Relaxed structures from a DFT study of an adlayer of atomic Rh on Si-terminated MnP-type RhSi(011) (axes b < a < c)

They can include metastable forms and reference structures, such as a clean host or a free molecule. Learned potentials proposed many of the starting structures, and made any amorphous part.

A slab (Rh72Si48), relaxed in rev-vdW-DF2 with the first 48 atoms held:
120
Lattice="13.2151 0 0 -5.5688 11.9845 0 0 0 22.5" pbc="T T F"
Si 12.645 1.027 6
Si 5.431 1.414 6
Si 7.949 4.023 6
Si 0.735 4.41 6
Si 3.253 7.019 6
Si 9.255 7.406 6
Si -1.443 10.016 6
Si 4.559 10.403 6
Rh 10.353 0.718 6.726
Rh 1.421 2.201 6.726
Rh 5.657 3.714 6.726
Rh 9.94 5.197 6.726
Rh 0.961 6.71 6.726
Rh 5.244 8.194 6.726
Rh -3.735 9.707 6.726
Rh 0.548 11.19 6.726
Rh 3.475 0.243 6.992
Rh 7.711 1.756 6.992
Rh -1.221 3.239 6.992
Rh 3.015 4.752 6.992
Rh 7.298 6.235 6.992
Rh -1.681 7.748 6.992
Rh 2.602 9.231 6.992
Rh 6.838 10.744 6.992
Si 3.701 2.543 7.718
Si 9.702 2.93 7.718
Si -0.995 5.539 7.718
Si 5.006 5.926 7.718
Si 7.524 8.535 7.718
Si 0.31 8.922 7.718
Si 2.828 11.531 7.718
Si -4.386 11.918 7.718
Si 0.161 2.173 8.795
Si 6.162 2.559 8.795
Si 8.68 5.169 8.795
Si 1.466 5.556 8.795
Si 3.984 8.165 8.795
Si -3.23 8.552 8.795
Si -0.712 11.161 8.795
Si 5.289 11.548 8.795
Rh 6.848 0.35 9.521
Rh 11.084 1.863 9.521
Rh 2.152 3.346 9.521
Rh 6.388 4.859 9.521
Rh -2.544 6.343 9.521
Rh 1.692 7.856 9.521
Rh 5.975 9.339 9.521
Rh -3.004 10.852 9.521
Rh 4.227 1.408 9.778
Rh 8.446 2.929 9.756
Rh -0.471 4.395 9.774
Rh 3.751 5.927 9.772
Rh 8.053 7.406 9.765
Rh -0.937 8.93 9.78
Rh 3.353 10.388 9.753
Rh 7.574 11.925 9.792
Si 9.13 0.708 10.535
Si 1.973 1.069 10.536
Si 4.397 3.733 10.518
Si 10.478 4.065 10.533
Si -0.298 6.735 10.519
Si 5.768 7.091 10.508
Si 8.221 9.735 10.539
Si 1.114 10.058 10.528
Si 9.411 6.341 11.548
Si 2.202 6.689 11.539
Si 5.602 0.352 11.557
Si 11.586 0.722 11.596
Si 0.877 3.304 11.575
Si 6.848 3.7 11.629
Si 4.736 9.379 11.591
Si -2.452 9.716 11.574
Rh 7.627 1.51 12.195
Rh 7.076 6.045 12.205
Rh 3.329 0.062 12.284
Rh 11.768 3.076 12.322
Rh 2.878 4.497 12.27
Rh -1.761 7.504 12.275
Rh 2.477 9.04 12.255
Rh 6.762 10.519 12.343
Rh 9.046 4.031 12.386
Rh 0.185 5.459 12.411
Rh 4.449 7.019 12.449
Rh 0.635 0.995 12.454
Rh 4.876 2.554 12.493
Rh 8.777 8.524 12.451
Rh -0.179 10.044 12.462
Rh 4.053 11.529 12.555
Si 9.737 2.16 13.694
Si 5.087 4.84 13.658
Si 6.766 7.945 13.716
Si 2.769 1.958 13.764
Si -1.836 5.192 13.791
Si 1.996 10.784 13.85
Si -4.372 10.878 13.777
Rh 5.784 0.389 13.901
Rh 9.336 6.275 13.896
Rh 2.056 6.713 13.858
Si 0.106 7.98 13.922
Rh 11.576 0.779 13.973
Rh 0.903 3.281 13.958
Rh 4.841 9.306 13.977
Rh -2.401 9.706 13.959
Rh 6.868 3.145 14.223
Rh 8.283 0.816 14.809
Rh 6.913 5.729 14.914
Rh 3.375 0.073 15.04
Rh 11.615 3.24 15.039
Rh 3.116 4.464 14.957
Rh 0.822 0.795 15.114
Rh 9.12 3.992 15.114
Rh 0.068 5.539 15.103
Rh 4.404 6.725 15.098
Rh -1.833 7.399 15.088
Rh 8.745 8.528 15.122
Rh 2.481 8.885 15.104
Rh 0.014 9.963 15.143
Rh 6.949 10.534 15.08
Rh 4.544 2.445 15.213
Rh 6.295 8.198 15.971

A slab (Rh72Si48), relaxed in rev-vdW-DF2 with the first 48 atoms held:
120
Lattice="13.2151 0 0 -5.5688 11.9845 0 0 0 22.5" pbc="T T F"
Si 12.645 1.027 6
Si 5.431 1.414 6
Si 7.949 4.023 6
Si 0.735 4.41 6
Si 3.253 7.019 6
Si 9.255 7.406 6
Si -1.443 10.016 6
Si 4.559 10.403 6
Rh 10.353 0.718 6.726
Rh 1.421 2.201 6.726
Rh 5.657 3.714 6.726
Rh 9.94 5.197 6.726
Rh 0.961 6.71 6.726
Rh 5.244 8.194 6.726
Rh -3.735 9.707 6.726
Rh 0.548 11.19 6.726
Rh 3.475 0.243 6.992
Rh 7.711 1.756 6.992
Rh -1.221 3.239 6.992
Rh 3.015 4.752 6.992
Rh 7.298 6.235 6.992
Rh -1.681 7.748 6.992
Rh 2.602 9.231 6.992
Rh 6.838 10.744 6.992
Si 3.701 2.543 7.718
Si 9.702 2.93 7.718
Si -0.995 5.539 7.718
Si 5.006 5.926 7.718
Si 7.524 8.535 7.718
Si 0.31 8.922 7.718
Si 2.828 11.531 7.718
Si -4.386 11.918 7.718
Si 0.161 2.173 8.795
Si 6.162 2.559 8.795
Si 8.68 5.169 8.795
Si 1.466 5.556 8.795
Si 3.984 8.165 8.795
Si -3.23 8.552 8.795
Si -0.712 11.161 8.795
Si 5.289 11.548 8.795
Rh 6.848 0.35 9.521
Rh 11.084 1.863 9.521
Rh 2.152 3.346 9.521
Rh 6.388 4.859 9.521
Rh -2.544 6.343 9.521
Rh 1.692 7.856 9.521
Rh 5.975 9.339 9.521
Rh -3.004 10.852 9.521
Rh 4.234 1.406 9.777
Rh 8.448 2.918 9.773
Rh -0.467 4.408 9.776
Rh 3.756 5.924 9.775
Rh 8.055 7.397 9.774
Rh -0.948 8.926 9.773
Rh 3.366 10.402 9.761
Rh 7.575 11.921 9.774
Si 1.973 1.065 10.54
Si 4.398 3.738 10.525
Si 10.482 4.061 10.519
Si -0.29 6.734 10.527
Si 5.791 7.067 10.535
Si 8.227 9.729 10.511
Si 1.09 10.081 10.495
Si 9.102 0.723 10.564
Si 9.402 6.311 11.544
Si 5.615 0.341 11.573
Si 11.573 0.673 11.575
Si 0.869 3.306 11.55
Si 6.911 3.702 11.553
Si 2.228 6.702 11.572
Si -2.504 9.704 11.562
Si 4.72 9.299 11.657
Rh 11.802 3.019 12.249
Rh 2.386 9.03 12.184
Rh 3.314 0.074 12.29
Rh 7.659 1.528 12.312
Rh 2.892 4.497 12.257
Rh 7.129 6.039 12.297
Rh -1.786 7.5 12.27
Rh 6.754 10.449 12.258
Rh 4.898 2.483 12.431
Rh 8.731 8.475 12.424
Rh -0.262 10.023 12.409
Rh 0.628 0.997 12.451
Rh 9.155 4.009 12.451
Rh 0.272 5.537 12.451
Rh 4.485 6.988 12.481
Rh 4.045 11.419 12.465
Si -1.815 5.033 13.68
Si 6.498 8.235 13.735
Si 2.803 2.029 13.777
Si 9.703 2.021 13.808
Si 4.817 4.87 13.765
Si 0.145 7.928 13.754
Rh 5.785 0.288 13.919
Rh 11.584 0.714 13.94
Rh 0.881 3.292 13.9
Rh 6.791 3.731 13.9
Rh 9.435 6.286 13.921
Rh 2.152 6.897 13.944
Rh -2.616 9.813 13.902
Si 1.981 10.655 14.007
Si -4.687 10.88 13.967
Rh 4.229 9.069 14.164
Rh 6.955 6.242 14.938
Rh 3.325 0.126 14.998
Rh 7.804 1.455 15.046
Rh 2.875 4.549 15.022
Rh 6.429 10.329 14.975
Rh 0.808 0.909 15.109
Rh 4.655 2.579 15.084
Rh 11.71 3.163 15.067
Rh 0.022 5.549 15.12
Rh -1.766 7.654 15.052
Rh 8.503 8.545 15.052
Rh -0.079 9.841 15.071
Rh 3.895 11.531 15.099
Rh 9.033 3.84 15.164
Rh 4.514 6.665 15.224
Rh -2.442 5.434 16.036

A slab (Rh76Si48), relaxed in rev-vdW-DF2 with the first 48 atoms held:
124
Lattice="13.2151 0 0 -5.5688 11.9845 0 0 0 22.5" pbc="T T F"
Si 12.645 1.027 6
Si 5.431 1.414 6
Si 7.949 4.023 6
Si 0.735 4.41 6
Si 3.253 7.019 6
Si 9.255 7.406 6
Si -1.443 10.016 6
Si 4.559 10.403 6
Rh 10.353 0.718 6.726
Rh 1.421 2.201 6.726
Rh 5.657 3.714 6.726
Rh 9.94 5.197 6.726
Rh 0.961 6.71 6.726
Rh 5.244 8.194 6.726
Rh -3.735 9.707 6.726
Rh 0.548 11.19 6.726
Rh 3.475 0.243 6.992
Rh 7.711 1.756 6.992
Rh -1.221 3.239 6.992
Rh 3.015 4.752 6.992
Rh 7.298 6.235 6.992
Rh -1.681 7.748 6.992
Rh 2.602 9.231 6.992
Rh 6.838 10.744 6.992
Si 3.701 2.543 7.718
Si 9.702 2.93 7.718
Si -0.995 5.539 7.718
Si 5.006 5.926 7.718
Si 7.524 8.535 7.718
Si 0.31 8.922 7.718
Si 2.828 11.531 7.718
Si -4.386 11.918 7.718
Si 0.161 2.173 8.795
Si 6.162 2.559 8.795
Si 8.68 5.169 8.795
Si 1.466 5.556 8.795
Si 3.984 8.165 8.795
Si -3.23 8.552 8.795
Si -0.712 11.161 8.795
Si 5.289 11.548 8.795
Rh 6.848 0.35 9.521
Rh 11.084 1.863 9.521
Rh 2.152 3.346 9.521
Rh 6.388 4.859 9.521
Rh -2.544 6.343 9.521
Rh 1.692 7.856 9.521
Rh 5.975 9.339 9.521
Rh -3.004 10.852 9.521
Rh 4.227 1.409 9.779
Rh 8.447 2.93 9.767
Rh -0.469 4.405 9.78
Rh 3.751 5.926 9.767
Rh 8.05 7.401 9.779
Rh -0.945 8.923 9.767
Rh 3.354 10.397 9.78
Rh 7.574 11.919 9.767
Si 9.095 0.738 10.548
Si 1.975 1.069 10.54
Si 4.4 3.733 10.547
Si 10.494 4.064 10.541
Si -0.296 6.73 10.548
Si 5.799 7.061 10.541
Si 8.223 9.726 10.547
Si 1.102 10.056 10.541
Si 5.584 0.344 11.555
Si 11.584 0.724 11.568
Si 0.888 3.34 11.555
Si 6.889 3.721 11.568
Si 9.407 6.336 11.555
Si 2.192 6.716 11.568
Si 4.712 9.332 11.555
Si -2.503 9.713 11.568
Rh 3.288 0.057 12.316
Rh 7.617 1.541 12.288
Rh -1.408 3.053 12.317
Rh 2.92 4.536 12.287
Rh 7.112 6.049 12.316
Rh -1.775 7.533 12.288
Rh 2.415 9.045 12.317
Rh 6.744 10.528 12.287
Rh 0.614 1.022 12.428
Rh 9.134 4.018 12.43
Rh 4.437 7.014 12.428
Rh -0.258 10.01 12.43
Rh 4.912 2.507 12.478
Rh 0.213 5.502 12.479
Rh 8.735 8.5 12.478
Rh 4.037 11.494 12.479
Si 9.66 1.972 13.674
Si 4.965 4.968 13.67
Si 0.269 7.965 13.673
Si -4.426 10.96 13.669
Rh 5.725 0.253 13.89
Si 2.926 1.99 13.929
Rh 1.031 3.249 13.889
Si -1.77 4.986 13.932
Rh 9.548 6.246 13.89
Si 6.75 7.982 13.929
Rh 4.854 9.241 13.89
Si 2.053 10.978 13.931
Rh 11.582 0.679 13.964
Rh 6.887 3.674 13.966
Rh 2.19 6.671 13.964
Rh -2.505 9.666 13.966
Rh 7.846 1.37 15.045
Rh 3.151 4.37 15.044
Rh -1.545 7.362 15.044
Rh 6.975 10.363 15.044
Rh 3.453 0.066 15.139
Rh 0.822 0.826 15.116
Rh -1.241 3.062 15.139
Rh 9.344 3.826 15.118
Rh 7.276 6.058 15.139
Rh 4.645 6.819 15.116
Rh 2.583 9.054 15.139
Rh -0.048 9.818 15.118
Rh 4.876 2.295 15.226
Rh 0.183 5.29 15.226
Rh 8.699 8.287 15.226
Rh 4.006 11.282 15.226
Rh 10.236 1.548 16.113
Rh 5.54 4.543 16.114
Rh 0.845 7.54 16.113
Rh -3.851 10.536 16.114

A slab (Rh76Si48), relaxed in rev-vdW-DF2 with the first 48 atoms held:
124
Lattice="13.2151 0 0 -5.5688 11.9845 0 0 0 22.5" pbc="T T F"
Si 12.645 1.027 6
Si 5.431 1.414 6
Si 7.949 4.023 6
Si 0.735 4.41 6
Si 3.253 7.019 6
Si 9.255 7.406 6
Si -1.443 10.016 6
Si 4.559 10.403 6
Rh 10.353 0.718 6.726
Rh 1.421 2.201 6.726
Rh 5.657 3.714 6.726
Rh 9.94 5.197 6.726
Rh 0.961 6.71 6.726
Rh 5.244 8.194 6.726
Rh -3.735 9.707 6.726
Rh 0.548 11.19 6.726
Rh 3.475 0.243 6.992
Rh 7.711 1.756 6.992
Rh -1.221 3.239 6.992
Rh 3.015 4.752 6.992
Rh 7.298 6.235 6.992
Rh -1.681 7.748 6.992
Rh 2.602 9.231 6.992
Rh 6.838 10.744 6.992
Si 3.701 2.543 7.718
Si 9.702 2.93 7.718
Si -0.995 5.539 7.718
Si 5.006 5.926 7.718
Si 7.524 8.535 7.718
Si 0.31 8.922 7.718
Si 2.828 11.531 7.718
Si -4.386 11.918 7.718
Si 0.161 2.173 8.795
Si 6.162 2.559 8.795
Si 8.68 5.169 8.795
Si 1.466 5.556 8.795
Si 3.984 8.165 8.795
Si -3.23 8.552 8.795
Si -0.712 11.161 8.795
Si 5.289 11.548 8.795
Rh 6.848 0.35 9.521
Rh 11.084 1.863 9.521
Rh 2.152 3.346 9.521
Rh 6.388 4.859 9.521
Rh -2.544 6.343 9.521
Rh 1.692 7.856 9.521
Rh 5.975 9.339 9.521
Rh -3.004 10.852 9.521
Rh 4.228 1.406 9.766
Rh 8.45 2.93 9.782
Rh -0.467 4.405 9.782
Rh 3.753 5.925 9.765
Rh 8.052 7.399 9.765
Rh -0.942 8.922 9.782
Rh 3.356 10.396 9.782
Rh 7.577 11.918 9.766
Si 1.965 1.073 10.526
Si 4.405 3.732 10.526
Si 5.788 7.065 10.526
Si 8.228 9.724 10.525
Si 9.085 0.744 10.562
Si 10.498 4.058 10.562
Si -0.307 6.736 10.563
Si 1.106 10.051 10.563
Si 5.598 0.342 11.543
Si 11.603 0.727 11.542
Si 9.42 6.333 11.541
Si 2.211 6.719 11.543
Si 0.896 3.333 11.579
Si 6.904 3.714 11.578
Si 4.718 9.324 11.579
Si -2.488 9.707 11.578
Rh 3.301 0.047 12.265
Rh 7.637 1.539 12.347
Rh -1.386 3.08 12.349
Rh 2.91 4.512 12.264
Rh 7.125 6.038 12.265
Rh -1.754 7.532 12.349
Rh 2.436 9.073 12.349
Rh 6.733 10.504 12.263
Rh 0.647 1.039 12.454
Rh 4.929 2.523 12.454
Rh 9.133 4 12.462
Rh 0.215 5.474 12.464
Rh 4.47 7.031 12.454
Rh 8.752 8.514 12.453
Rh -0.259 9.993 12.462
Rh 4.039 11.466 12.463
Si 2.859 2.065 13.688
Si 4.927 4.962 13.688
Si 6.683 8.059 13.687
Si -4.467 10.954 13.687
Rh 5.698 0.263 13.866
Rh 11.492 0.781 13.865
Si 9.556 2.037 13.909
Si -1.742 5.027 13.912
Rh 9.519 6.255 13.864
Rh 2.098 6.775 13.864
Si 0.16 8.03 13.909
Si 2.082 11.018 13.915
Rh 0.911 3.293 14.005
Rh 6.863 3.714 14.003
Rh 4.734 9.286 14.005
Rh -2.531 9.705 14.004
Rh 3.366 0.165 15.083
Rh 7.674 1.411 15.111
Rh 11.697 3.057 15.114
Rh 2.992 4.62 15.082
Rh 7.187 6.159 15.082
Rh -1.721 7.401 15.112
Rh 2.303 9.049 15.115
Rh 6.816 10.611 15.083
Rh 0.532 0.827 15.182
Rh 4.787 2.328 15.182
Rh 9.239 3.981 15.165
Rh 0.154 5.562 15.167
Rh 4.354 6.819 15.182
Rh 8.61 8.32 15.182
Rh -0.155 9.974 15.166
Rh 3.979 11.554 15.167
Rh 2.326 2.375 16.075
Rh 5.434 4.607 16.076
Rh 6.148 8.367 16.076
Rh -3.957 10.599 16.076

A slab (Rh76Si48), relaxed in rev-vdW-DF2 with the first 48 atoms held:
124
Lattice="13.2151 0 0 -5.5688 11.9845 0 0 0 22.5" pbc="T T F"
Si 12.645 1.027 6
Si 5.431 1.414 6
Si 7.949 4.023 6
Si 0.735 4.41 6
Si 3.253 7.019 6
Si 9.255 7.406 6
Si -1.443 10.016 6
Si 4.559 10.403 6
Rh 10.353 0.718 6.726
Rh 1.421 2.201 6.726
Rh 5.657 3.714 6.726
Rh 9.94 5.197 6.726
Rh 0.961 6.71 6.726
Rh 5.244 8.194 6.726
Rh -3.735 9.707 6.726
Rh 0.548 11.19 6.726
Rh 3.475 0.243 6.992
Rh 7.711 1.756 6.992
Rh -1.221 3.239 6.992
Rh 3.015 4.752 6.992
Rh 7.298 6.235 6.992
Rh -1.681 7.748 6.992
Rh 2.602 9.231 6.992
Rh 6.838 10.744 6.992
Si 3.701 2.543 7.718
Si 9.702 2.93 7.718
Si -0.995 5.539 7.718
Si 5.006 5.926 7.718
Si 7.524 8.535 7.718
Si 0.31 8.922 7.718
Si 2.828 11.531 7.718
Si -4.386 11.918 7.718
Si 0.161 2.173 8.795
Si 6.162 2.559 8.795
Si 8.68 5.169 8.795
Si 1.466 5.556 8.795
Si 3.984 8.165 8.795
Si -3.23 8.552 8.795
Si -0.712 11.161 8.795
Si 5.289 11.548 8.795
Rh 6.848 0.35 9.521
Rh 11.084 1.863 9.521
Rh 2.152 3.346 9.521
Rh 6.388 4.859 9.521
Rh -2.544 6.343 9.521
Rh 1.692 7.856 9.521
Rh 5.975 9.339 9.521
Rh -3.004 10.852 9.521
Rh 4.229 1.416 9.775
Rh 8.452 2.931 9.767
Rh -0.462 4.407 9.786
Rh 3.751 5.932 9.782
Rh 8.052 7.399 9.778
Rh -0.941 8.922 9.775
Rh 3.351 10.392 9.773
Rh 7.576 11.913 9.765
Si 9.097 0.737 10.532
Si 1.964 1.068 10.538
Si 4.397 3.746 10.544
Si 10.508 4.062 10.539
Si 5.802 7.058 10.546
Si 8.225 9.722 10.545
Si 1.094 10.06 10.548
Si -0.301 6.731 10.565
Si 4.701 9.306 11.549
Si 5.588 0.355 11.561
Si 11.599 0.725 11.551
Si 0.91 3.349 11.555
Si 6.922 3.729 11.569
Si 9.415 6.337 11.57
Si 2.192 6.723 11.567
Si -2.494 9.708 11.568
Rh 3.3 0.047 12.266
Rh 7.615 1.524 12.273
Rh -1.378 3.063 12.34
Rh 2.947 4.548 12.336
Rh 7.12 6.048 12.312
Rh -1.787 7.534 12.302
Rh 2.412 9.073 12.327
Rh 6.732 10.51 12.28
Rh 9.166 4.035 12.423
Rh 4.441 6.981 12.444
Rh 4.028 11.473 12.447
Rh 0.629 1.011 12.461
Rh 4.958 2.546 12.455
Rh 0.207 5.486 12.494
Rh 8.749 8.501 12.475
Rh -0.255 10.051 12.455
Si 2.942 1.948 13.734
Si 9.618 1.984 13.666
Si 0.168 8.018 13.738
Si -4.475 10.973 13.706
Si 4.953 4.924 13.796
Rh 5.688 0.334 13.922
Rh 11.513 0.689 13.916
Rh 1.042 3.249 13.903
Si -1.791 5.042 13.945
Rh 9.473 6.229 13.937
Rh 2.133 6.797 13.938
Si 6.764 8.034 13.851
Rh 4.815 9.226 13.886
Si 2.022 11.082 13.872
Rh 6.897 3.711 13.956
Rh -2.529 9.718 13.968
Rh 7.83 1.447 15.065
Rh -1.264 3.08 15.125
Rh 9.326 3.8 15.13
Rh 3.023 4.61 15.101
Rh 7.047 6.093 15.109
Rh 4.586 6.849 15.117
Rh -1.621 7.386 15.104
Rh 2.476 9.153 15.106
Rh 6.88 10.4 15.081
Rh 3.466 0.159 15.201
Rh 0.514 0.794 15.234
Rh 4.763 2.52 15.169
Rh 0.178 5.333 15.226
Rh 8.65 8.284 15.228
Rh -0.128 9.892 15.164
Rh 3.974 11.314 15.187
Rh 10.251 1.54 16.122
Rh 2.316 2.378 16.064
Rh 0.795 7.602 16.134
Rh -3.912 10.577 16.054

A slab (Rh76Si48), relaxed in rev-vdW-DF2 with the first 48 atoms held:
124
Lattice="13.2151 0 0 -5.5688 11.9845 0 0 0 22.5" pbc="T T F"
Si 12.645 1.027 6
Si 5.431 1.414 6
Si 7.949 4.023 6
Si 0.735 4.41 6
Si 3.253 7.019 6
Si 9.255 7.406 6
Si -1.443 10.016 6
Si 4.559 10.403 6
Rh 10.353 0.718 6.726
Rh 1.421 2.201 6.726
Rh 5.657 3.714 6.726
Rh 9.94 5.197 6.726
Rh 0.961 6.71 6.726
Rh 5.244 8.194 6.726
Rh -3.735 9.707 6.726
Rh 0.548 11.19 6.726
Rh 3.475 0.243 6.992
Rh 7.711 1.756 6.992
Rh -1.221 3.239 6.992
Rh 3.015 4.752 6.992
Rh 7.298 6.235 6.992
Rh -1.681 7.748 6.992
Rh 2.602 9.231 6.992
Rh 6.838 10.744 6.992
Si 3.701 2.543 7.718
Si 9.702 2.93 7.718
Si -0.995 5.539 7.718
Si 5.006 5.926 7.718
Si 7.524 8.535 7.718
Si 0.31 8.922 7.718
Si 2.828 11.531 7.718
Si -4.386 11.918 7.718
Si 0.161 2.173 8.795
Si 6.162 2.559 8.795
Si 8.68 5.169 8.795
Si 1.466 5.556 8.795
Si 3.984 8.165 8.795
Si -3.23 8.552 8.795
Si -0.712 11.161 8.795
Si 5.289 11.548 8.795
Rh 6.848 0.35 9.521
Rh 11.084 1.863 9.521
Rh 2.152 3.346 9.521
Rh 6.388 4.859 9.521
Rh -2.544 6.343 9.521
Rh 1.692 7.856 9.521
Rh 5.975 9.339 9.521
Rh -3.004 10.852 9.521
Rh 4.224 1.41 9.771
Rh 8.453 2.931 9.768
Rh -0.462 4.409 9.793
Rh 3.753 5.93 9.769
Rh 8.055 7.402 9.78
Rh -0.945 8.921 9.778
Rh 3.351 10.393 9.773
Rh 7.577 11.92 9.773
Si 9.097 0.737 10.538
Si 1.957 1.072 10.546
Si 4.402 3.735 10.531
Si 5.802 7.064 10.533
Si 8.219 9.73 10.547
Si 1.1 10.053 10.548
Si 10.506 4.058 10.555
Si -0.3 6.735 10.566
Si 5.583 0.333 11.541
Si 11.605 0.742 11.56
Si 0.905 3.346 11.568
Si 6.914 3.73 11.562
Si 9.423 6.337 11.559
Si 2.203 6.721 11.564
Si 4.707 9.328 11.56
Si -2.508 9.696 11.573
Rh 3.296 0.044 12.267
Rh 7.613 1.534 12.279
Rh 2.938 4.535 12.288
Rh 7.122 6.047 12.306
Rh -1.761 7.529 12.334
Rh 2.412 9.064 12.331
Rh 6.724 10.528 12.283
Rh -1.375 3.078 12.357
Rh 9.147 4.02 12.439
Rh 4.455 7.022 12.425
Rh -0.269 10.002 12.444
Rh 0.635 1.032 12.487
Rh 4.947 2.524 12.454
Rh 0.227 5.498 12.49
Rh 8.727 8.495 12.467
Rh 4.039 11.49 12.459
Si 2.926 2.006 13.702
Si 9.596 1.985 13.693
Si 4.958 4.954 13.677
Si -4.485 10.96 13.72
Si 0.192 8.011 13.824
Rh 5.705 0.273 13.873
Rh 11.515 0.706 13.931
Rh 1.042 3.317 13.945
Si -1.775 4.972 13.946
Rh 9.53 6.236 13.9
Rh 2.142 6.793 13.921
Si 6.712 8.03 13.861
Rh 4.772 9.228 13.919
Si 2.078 11.068 13.879
Rh 6.889 3.696 13.967
Rh -2.534 9.706 13.981
Rh 3.407 0.14 15.125
Rh 7.806 1.416 15.087
Rh 9.328 3.82 15.15
Rh 3.059 4.645 15.098
Rh 7.218 6.107 15.102
Rh 4.595 6.83 15.119
Rh -1.662 7.391 15.078
Rh 2.349 9.121 15.121
Rh -0.122 9.932 15.123
Rh 6.875 10.398 15.096
Rh 0.538 0.796 15.244
Rh 4.832 2.308 15.198
Rh -1.219 3.075 15.187
Rh 0.137 5.513 15.194
Rh 8.644 8.317 15.195
Rh 3.984 11.277 15.235
Rh 2.357 2.38 16.044
Rh 10.234 1.545 16.101
Rh 5.489 4.579 16.085
Rh -3.915 10.565 16.094

A slab (Rh80Si48), relaxed in rev-vdW-DF2 with the first 48 atoms held:
128
Lattice="13.2151 0 0 -5.5688 11.9845 0 0 0 22.5" pbc="T T F"
Si 12.645 1.027 6
Si 5.431 1.414 6
Si 7.949 4.023 6
Si 0.735 4.41 6
Si 3.253 7.019 6
Si 9.255 7.406 6
Si -1.443 10.016 6
Si 4.559 10.403 6
Rh 10.353 0.718 6.726
Rh 1.421 2.201 6.726
Rh 5.657 3.714 6.726
Rh 9.94 5.197 6.726
Rh 0.961 6.71 6.726
Rh 5.244 8.194 6.726
Rh -3.735 9.707 6.726
Rh 0.548 11.19 6.726
Rh 3.475 0.243 6.992
Rh 7.711 1.756 6.992
Rh -1.221 3.239 6.992
Rh 3.015 4.752 6.992
Rh 7.298 6.235 6.992
Rh -1.681 7.748 6.992
Rh 2.602 9.231 6.992
Rh 6.838 10.744 6.992
Si 3.701 2.543 7.718
Si 9.702 2.93 7.718
Si -0.995 5.539 7.718
Si 5.006 5.926 7.718
Si 7.524 8.535 7.718
Si 0.31 8.922 7.718
Si 2.828 11.531 7.718
Si -4.386 11.918 7.718
Si 0.161 2.173 8.795
Si 6.162 2.559 8.795
Si 8.68 5.169 8.795
Si 1.466 5.556 8.795
Si 3.984 8.165 8.795
Si -3.23 8.552 8.795
Si -0.712 11.161 8.795
Si 5.289 11.548 8.795
Rh 6.848 0.35 9.521
Rh 11.084 1.863 9.521
Rh 2.152 3.346 9.521
Rh 6.388 4.859 9.521
Rh -2.544 6.343 9.521
Rh 1.692 7.856 9.521
Rh 5.975 9.339 9.521
Rh -3.004 10.852 9.521
Rh -0.488 4.373 9.714
Rh -0.93 8.933 9.722
Rh 4.239 1.418 9.798
Rh 8.459 2.934 9.788
Rh 3.746 5.934 9.78
Rh 8.06 7.406 9.783
Rh 3.342 10.39 9.776
Rh 7.584 11.912 9.781
Si 4.397 3.744 10.541
Si 10.482 4.081 10.524
Si -0.284 6.708 10.482
Si 5.775 7.069 10.537
Si 9.102 0.721 10.553
Si 1.981 1.06 10.564
Si 8.228 9.723 10.553
Si 1.073 10.059 10.586
Si 0.89 3.342 11.52
Si -2.415 9.812 11.533
Si 5.656 0.376 11.601
Si 11.596 0.682 11.577
Si 6.952 3.728 11.581
Si 9.484 6.362 11.627
Si 2.13 6.723 11.592
Si 4.699 9.337 11.571
Rh -1.721 7.637 12.12
Rh 11.816 2.987 12.202
Rh 3.367 0.133 12.347
Rh 7.685 1.58 12.319
Rh 2.897 4.547 12.293
Rh 7.118 6.048 12.26
Rh 2.431 9.022 12.313
Rh 6.748 10.498 12.313
Rh 0.124 5.441 12.409
Rh 0.636 1.013 12.474
Rh 4.958 2.568 12.489
Rh 9.218 4.159 12.495
Rh 4.395 7.023 12.458
Rh 8.767 8.472 12.47
Rh 4.062 11.483 12.502
Rh -0.168 10.104 12.582
Si 5.059 5.012 13.522
Si 6.673 7.996 13.589
Si 9.706 2.079 13.697
Si 2.023 11.013 13.748
Si 2.922 2.075 13.755
Si -4.561 10.988 13.773
Rh 0.949 3.259 13.895
Rh 1.72 6.816 13.939
Rh -2.573 9.837 13.885
Rh 5.765 0.438 14.013
Rh 11.538 0.722 14.005
Rh 6.95 3.713 14.007
Si -1.641 4.566 13.963
Rh 10.123 6.4 14.031
Si -0.363 7.934 14
Rh 4.771 9.253 13.965
Rh 7.733 6.022 14.929
Rh 3.087 4.687 14.993
Rh 7.9 1.629 15.133
Rh 3.414 0.271 15.196
Rh 4.746 2.592 15.228
Rh 9.47 3.899 15.241
Rh 3.925 7.054 15.188
Rh 8.606 8.396 15.156
Rh 2.277 9.125 15.178
Rh 6.871 10.457 15.216
Rh 0.61 0.802 15.304
Rh 3.925 11.279 15.267
Rh -0.383 9.954 15.353
Rh -1.052 3.01 15.613
Rh 5.531 5.138 15.816
Rh -2.155 8.163 15.816
Rh 0.722 4.868 15.864
Rh 6.197 7.871 15.879
Rh 2.235 2.59 16.115
Rh -1.679 5.594 16.095
Rh 0.317 7.431 16.144
Rh -3.8 10.556 16.137
Rh 1.489 11.433 16.142
Rh 10.253 1.518 16.185
